Trigonal Rb3K2CuP2 from first principles

The starting structure is a guess, made by putting other elements into another crystal's structure, and relaxing or resizing it with learned potentials.

How was it computed?
The geometry is from HSE06 (our DFT code, 420 eV cutoff) under symmetry constraints. Values from r2SCAN (our DFT code), r2SCAN+D4+SOC (our DFT code) and the machine-learned potential PET-OMat-S follow a separate relaxation.

Computing times, on virtual CPUs of a shared Intel Xeon server
Method | k-points | One run
HSE06 (our DFT code) | 5×5×5 | 83 s on 4 CPUs
r2SCAN (our DFT code) | 5×5×5 | 79 s on 1 CPU
r2SCAN+D4+SOC (our DFT code) | 5×5×5 | 2.4 min on 1 CPU
HISS (our DFT code) | 3×3×3 | 1.7 min on 1 CPU
PET-OMat-S | n/a | under 1 s on 1 CPU
One run is the wall time to compute the 8-atom cell from scratch, at fixed geometry with those k-points, plus any analysis of its bands, orbitals and charges, which differs between methods. Semilocal runs correct the energies, forces and stresses of HISS (our DFT code) for a coarse k-mesh, and a single run's time leaves them out.

The formation energy's elemental references include orthorhombic P.

What does the calculation predict?
Property | HSE06 | r2SCAN | r2SCAN+D4+SOC | PET-OMat-S
Band gap (eV) | 1.60 | 1.38 | 1.41 | n/a
Formation energy (eV/atom) | −0.283 | −0.375 | −0.346 | −0.247
Volume per atom (Å³) | 31.35 | 30.82 | 30.47 | 31.89
Bulk modulus (GPa) | 20 | 21 | n/a | 17
Harmonic-mean electron mass (m_e) | n/a | 0.258 | 0.260 | n/a
Shear modulus (GPa) | 9 | 10 | n/a | 12

In HSE06 the gap is indirect. GAM in the program VASP disagrees on the formation energy, giving −0.020 eV/atom. PBEsol in our DFT code disagrees on the band gap, giving 0.95 eV.

What is known of its stability?
At 0 K, PBEsol in our DFT code finds no imaginary vibration at the zone centre.

Where are the atoms?
data_Rb3K2CuP2
_symmetry_space_group_name_H-M 'R-3m'
_symmetry_Int_Tables_number 166
_cell_length_a 5.763
_cell_length_b 5.763
_cell_length_c 26.162
_cell_angle_alpha 90
_cell_angle_beta 90
_cell_angle_gamma 120
loop_
_atom_site_label
_atom_site_fract_x
_atom_site_fract_y
_atom_site_fract_z
P1 0 0 0.414
K1 0 0 0.2845
Cu1 0 0 0.5
Rb1 0 0 0
Rb2 0 0 0.1368